Relaxed surfaces of CuCoNi6 (R-3m)

Miller indices refer to the conventional cell with roughly a = 2.5 Å, c = 48.4 Å. A slab's termination, or an adsorbate's site, needn't be the most stable one. Unless it was free, the lattice is the bulk crystal's, which may come from another functional.

A (0001) slab (1 Co, 1 Cu and 6 Ni atoms, net moment 6.2 μB), relaxed in r2SCAN with the first 4 atoms held:
8
Lattice="2.463 0 0 -1.2315 2.1331 0 0 0 28.2843" pbc="T T F"
Ni 0 0 5.833
Ni 1.232 0.711 7.814
Ni 0 1.422 9.839
Co 0 0 11.858
Ni 1.232 0.711 13.876
Ni 0 1.422 15.898
Ni 0 0 17.895
Cu 1.232 0.711 19.949

A (0001) slab with H added as an adsorbate (7 Co, 7 Cu, 1 H and 42 Ni atoms, net moment 42.9 μB), relaxed in r2SCAN with the first 28 atoms held:
57
Lattice="-1.2315 6.3992 0 -6.1576 2.1331 0 0 0 28.2843" pbc="T T F"
Cu -1.232 0.711 5.835
Cu -4.926 2.844 5.835
Cu -2.463 2.844 5.835
Cu -6.158 4.977 5.835
Cu -3.695 4.977 5.835
Cu -1.232 4.977 5.835
Cu -4.926 7.11 5.835
Ni 0 0 7.89
Ni -3.695 2.133 7.89
Ni -1.232 2.133 7.89
Ni -4.926 4.266 7.89
Ni -2.463 4.266 7.89
Ni -6.158 6.399 7.89
Ni -3.695 6.399 7.89
Ni -2.463 1.422 9.886
Ni -6.158 3.555 9.886
Ni -3.695 3.555 9.886
Ni -1.232 3.555 9.886
Ni -4.926 5.688 9.886
Ni -2.463 5.688 9.886
Ni -6.158 7.821 9.886
Ni -1.232 0.711 11.908
Ni -4.926 2.844 11.908
Ni -2.463 2.844 11.908
Ni -6.158 4.977 11.908
Ni -3.695 4.977 11.908
Ni -1.232 4.977 11.908
Ni -4.926 7.11 11.908
Co 0 0 13.924
Co -3.694 2.133 13.923
Co -1.232 2.133 13.923
Co -4.926 4.266 13.925
Co -2.463 4.267 13.924
Co -6.158 6.399 13.924
Co -3.695 6.399 13.923
Ni -2.463 1.422 15.941
Ni -6.158 3.555 15.941
Ni -3.695 3.555 15.941
Ni -1.231 3.554 15.941
Ni -4.926 5.688 15.941
Ni -2.464 5.688 15.941
Ni -6.157 7.822 15.941
Ni -1.231 0.711 17.962
Ni -4.919 2.842 17.967
Ni -2.463 2.845 17.962
Ni -6.163 4.972 17.967
Ni -3.696 4.984 17.967
Ni -1.232 4.977 17.961
Ni -4.927 7.11 17.962
Ni -4.926 4.266 19.935
Ni -2.464 4.279 19.94
Ni -6.168 6.392 19.94
Ni -7.378 8.526 19.94
Ni -3.703 2.138 19.97
Ni -1.223 2.138 19.97
Ni -3.694 6.389 19.97
H -2.463 1.422 20.878

A (0001) slab with H added as an adsorbate (7 Co, 7 Cu, 1 H and 42 Ni atoms, net moment 42.9 μB), relaxed in r2SCAN with the first 28 atoms held:
57
Lattice="-1.2315 6.3992 0 -6.1576 2.1331 0 0 0 28.2843" pbc="T T F"
Cu -1.232 0.711 5.835
Cu -4.926 2.844 5.835
Cu -2.463 2.844 5.835
Cu -6.158 4.977 5.835
Cu -3.695 4.977 5.835
Cu -1.232 4.977 5.835
Cu -4.926 7.11 5.835
Ni 0 0 7.89
Ni -3.695 2.133 7.89
Ni -1.232 2.133 7.89
Ni -4.926 4.266 7.89
Ni -2.463 4.266 7.89
Ni -6.158 6.399 7.89
Ni -3.695 6.399 7.89
Ni -2.463 1.422 9.886
Ni -6.158 3.555 9.886
Ni -3.695 3.555 9.886
Ni -1.232 3.555 9.886
Ni -4.926 5.688 9.886
Ni -2.463 5.688 9.886
Ni -6.158 7.821 9.886
Ni -1.232 0.711 11.908
Ni -4.926 2.844 11.908
Ni -2.463 2.844 11.908
Ni -6.158 4.977 11.908
Ni -3.695 4.977 11.908
Ni -1.232 4.977 11.908
Ni -4.926 7.11 11.908
Co -3.694 2.134 13.922
Co -1.23 2.133 13.922
Co -4.927 4.266 13.922
Co -2.464 4.265 13.922
Co -6.158 6.4 13.922
Co -3.695 6.399 13.923
Co -1.231 6.398 13.922
Ni -2.463 1.421 15.939
Ni -6.157 3.555 15.942
Ni -3.695 3.555 15.942
Ni -1.232 3.555 15.939
Ni -4.926 5.689 15.939
Ni -2.464 5.688 15.939
Ni -6.158 7.822 15.942
Ni -1.229 0.708 17.959
Ni -4.926 2.844 17.955
Ni -2.463 2.841 17.961
Ni -6.155 4.979 17.961
Ni -3.698 4.976 17.959
Ni -1.234 4.979 17.961
Ni -4.925 7.114 17.959
Ni -1.249 2.136 19.932
Ni -2.452 4.279 19.932
Ni -6.152 6.383 19.932
Ni -3.695 6.399 19.927
Ni -3.691 2.135 19.967
Ni -4.93 4.268 19.967
Ni -1.232 6.395 19.967
H -4.926 2.844 20.893

A (0001) slab with H added as an adsorbate (7 Co, 7 Cu, 1 H and 42 Ni atoms, net moment 43.4 μB), relaxed in r2SCAN with the first 28 atoms held:
57
Lattice="-1.2315 6.3992 0 -6.1576 2.1331 0 0 0 28.2843" pbc="T T F"
Ni 0 0 5.833
Ni -3.695 2.133 5.833
Ni -1.232 2.133 5.833
Ni -4.926 4.266 5.833
Ni -2.463 4.266 5.833
Ni -6.158 6.399 5.833
Ni -3.695 6.399 5.833
Ni -1.232 0.711 7.814
Ni -4.926 2.844 7.814
Ni -2.463 2.844 7.814
Ni -6.158 4.977 7.814
Ni -3.695 4.977 7.814
Ni -1.232 4.977 7.814
Ni -4.926 7.11 7.814
Ni -2.463 1.422 9.839
Ni -6.158 3.555 9.839
Ni -3.695 3.555 9.839
Ni -1.232 3.555 9.839
Ni -4.926 5.688 9.839
Ni -2.463 5.688 9.839
Ni -6.158 7.821 9.839
Co 0 0 11.858
Co -3.695 2.133 11.858
Co -1.232 2.133 11.858
Co -4.926 4.266 11.858
Co -2.463 4.266 11.858
Co -6.158 6.399 11.858
Co -3.695 6.399 11.858
Ni -1.232 0.711 13.872
Ni -4.926 2.843 13.874
Ni -2.463 2.844 13.872
Ni -6.158 4.977 13.874
Ni -3.694 4.978 13.874
Ni -1.232 4.977 13.876
Ni -4.926 7.11 13.872
Ni -2.463 1.422 15.892
Ni -6.156 3.553 15.89
Ni -3.694 3.558 15.89
Ni -1.23 3.56 15.897
Ni -4.929 5.687 15.89
Ni -2.46 5.684 15.897
Ni -6.163 7.82 15.897
Ni -0.013 0.006 17.906
Ni -3.694 2.134 17.873
Ni -1.231 2.133 17.873
Ni -4.926 4.266 17.882
Ni -2.462 4.251 17.906
Ni -6.145 6.408 17.906
Ni -3.695 6.399 17.873
Cu -4.94 2.849 19.922
Cu -6.146 4.986 19.922
Cu -3.692 4.963 19.922
Cu -1.232 4.977 19.934
Cu -1.235 0.711 19.981
Cu -2.461 2.842 19.981
Cu -4.925 7.113 19.981
H -2.463 1.422 20.952

A (0001) slab with CO added as an adsorbate (1 C, 7 Co, 7 Cu, 42 Ni and 1 O atoms, net moment 42 μB), relaxed in r2SCAN with the first 28 atoms held:
58
Lattice="-1.2315 6.3992 0 -6.1576 2.1331 0 0 0 28.2843" pbc="T T F"
Cu -1.232 0.711 5.835
Cu -4.926 2.844 5.835
Cu -2.463 2.844 5.835
Cu -6.158 4.977 5.835
Cu -3.695 4.977 5.835
Cu -1.232 4.977 5.835
Cu -4.926 7.11 5.835
Ni 0 0 7.89
Ni -3.695 2.133 7.89
Ni -1.232 2.133 7.89
Ni -4.926 4.266 7.89
Ni -2.463 4.266 7.89
Ni -6.158 6.399 7.89
Ni -3.695 6.399 7.89
Ni -2.463 1.422 9.886
Ni -6.158 3.555 9.886
Ni -3.695 3.555 9.886
Ni -1.232 3.555 9.886
Ni -4.926 5.688 9.886
Ni -2.463 5.688 9.886
Ni -6.158 7.821 9.886
Ni -1.232 0.711 11.908
Ni -4.926 2.844 11.908
Ni -2.463 2.844 11.908
Ni -6.158 4.977 11.908
Ni -3.695 4.977 11.908
Ni -1.232 4.977 11.908
Ni -4.926 7.11 11.908
Co -3.695 2.135 13.924
Co -1.229 2.132 13.924
Co -4.926 4.266 13.921
Co -2.461 4.267 13.921
Co -6.159 6.4 13.921
Co -3.696 6.398 13.924
Co -1.231 6.397 13.921
Ni -2.463 1.422 15.937
Ni -6.158 3.557 15.938
Ni -3.695 3.554 15.938
Ni -1.23 3.556 15.941
Ni -4.924 5.688 15.939
Ni -2.463 5.686 15.941
Ni -6.159 7.822 15.941
Ni -1.236 0.709 17.955
Ni -4.916 2.844 17.959
Ni -2.458 2.841 17.955
Ni -6.163 4.969 17.959
Ni -3.699 4.986 17.959
Ni -1.231 4.977 17.961
Ni -4.925 7.116 17.955
Ni -4.926 4.266 19.919
Ni -2.468 4.303 19.935
Ni -6.188 6.376 19.935
Ni -7.354 8.517 19.935
Ni -3.692 2.132 19.997
Ni -1.233 2.132 19.997
Ni -3.695 6.401 19.998
C -2.463 1.421 21.316
O -2.462 1.421 22.493

A (0001) slab with CO added as an adsorbate (1 C, 7 Co, 7 Cu, 42 Ni and 1 O atoms, net moment 42 μB), relaxed in r2SCAN with the first 28 atoms held:
58
Lattice="-1.2315 6.3992 0 -6.1576 2.1331 0 0 0 28.2843" pbc="T T F"
Cu -1.232 0.711 5.835
Cu -4.926 2.844 5.835
Cu -2.463 2.844 5.835
Cu -6.158 4.977 5.835
Cu -3.695 4.977 5.835
Cu -1.232 4.977 5.835
Cu -4.926 7.11 5.835
Ni 0 0 7.89
Ni -3.695 2.133 7.89
Ni -1.232 2.133 7.89
Ni -4.926 4.266 7.89
Ni -2.463 4.266 7.89
Ni -6.158 6.399 7.89
Ni -3.695 6.399 7.89
Ni -2.463 1.422 9.886
Ni -6.158 3.555 9.886
Ni -3.695 3.555 9.886
Ni -1.232 3.555 9.886
Ni -4.926 5.688 9.886
Ni -2.463 5.688 9.886
Ni -6.158 7.821 9.886
Ni -1.232 0.711 11.908
Ni -4.926 2.844 11.908
Ni -2.463 2.844 11.908
Ni -6.158 4.977 11.908
Ni -3.695 4.977 11.908
Ni -1.232 4.977 11.908
Ni -4.926 7.11 11.908
Co -6.156 2.133 13.922
Co -3.693 2.133 13.922
Co -1.232 2.134 13.922
Co -4.926 4.265 13.922
Co -2.464 4.267 13.922
Co -6.157 6.399 13.919
Co -3.695 6.398 13.922
Ni -2.463 1.422 15.941
Ni -6.157 3.555 15.941
Ni -3.694 3.555 15.933
Ni -1.231 3.555 15.937
Ni -4.926 5.688 15.937
Ni -2.463 5.688 15.941
Ni -6.157 7.821 15.937
Ni -1.231 0.711 17.949
Ni -4.93 2.841 17.958
Ni -2.458 2.842 17.958
Ni -6.162 4.975 17.956
Ni -3.694 4.982 17.958
Ni -1.23 4.983 17.956
Ni -4.921 7.106 17.956
Ni -3.72 2.139 19.928
Ni -2.454 4.24 19.928
Ni -4.907 4.286 19.928
Ni -6.157 6.399 19.929
Ni -6.157 2.137 19.995
Ni -1.235 2.13 19.995
Ni -3.69 6.397 19.995
C -1.229 0.709 21.316
O -1.23 0.71 22.492

A (0001) slab with CO added as an adsorbate (1 C, 7 Co, 7 Cu, 42 Ni and 1 O atoms, net moment 42.9 μB), relaxed in r2SCAN with the first 28 atoms held:
58
Lattice="-1.2315 6.3992 0 -6.1576 2.1331 0 0 0 28.2843" pbc="T T F"
Cu -1.232 0.711 5.835
Cu -4.926 2.844 5.835
Cu -2.463 2.844 5.835
Cu -6.158 4.977 5.835
Cu -3.695 4.977 5.835
Cu -1.232 4.977 5.835
Cu -4.926 7.11 5.835
Ni 0 0 7.89
Ni -3.695 2.133 7.89
Ni -1.232 2.133 7.89
Ni -4.926 4.266 7.89
Ni -2.463 4.266 7.89
Ni -6.158 6.399 7.89
Ni -3.695 6.399 7.89
Ni -2.463 1.422 9.886
Ni -6.158 3.555 9.886
Ni -3.695 3.555 9.886
Ni -1.232 3.555 9.886
Ni -4.926 5.688 9.886
Ni -2.463 5.688 9.886
Ni -6.158 7.821 9.886
Ni -1.232 0.711 11.908
Ni -4.926 2.844 11.908
Ni -2.463 2.844 11.908
Ni -6.158 4.977 11.908
Ni -3.695 4.977 11.908
Ni -1.232 4.977 11.908
Ni -4.926 7.11 11.908
Co 0 0 13.923
Co -3.695 2.132 13.924
Co -1.23 2.133 13.924
Co -4.928 4.265 13.921
Co -2.464 4.267 13.924
Co -6.157 6.402 13.921
Co -3.693 6.398 13.921
Ni -2.465 1.424 15.936
Ni -6.158 3.555 15.948
Ni -3.692 3.556 15.936
Ni -1.232 3.553 15.936
Ni -4.926 5.688 15.937
Ni -2.463 5.688 15.948
Ni -6.157 7.822 15.948
Ni -1.219 0.703 17.965
Ni -4.939 2.837 17.965
Ni -2.463 2.844 17.966
Ni -6.16 4.98 17.96
Ni -3.696 4.973 17.96
Ni -1.231 4.992 17.965
Ni -4.922 7.111 17.96
Ni -3.677 2.137 19.933
Ni -1.244 2.147 19.933
Ni -2.468 4.249 19.933
Ni -4.921 4.285 19.934
Ni -6.144 6.385 19.934
Ni -3.714 6.394 19.934
Ni 0 0 20.059
C 0 0 21.789
O 0 0 22.935
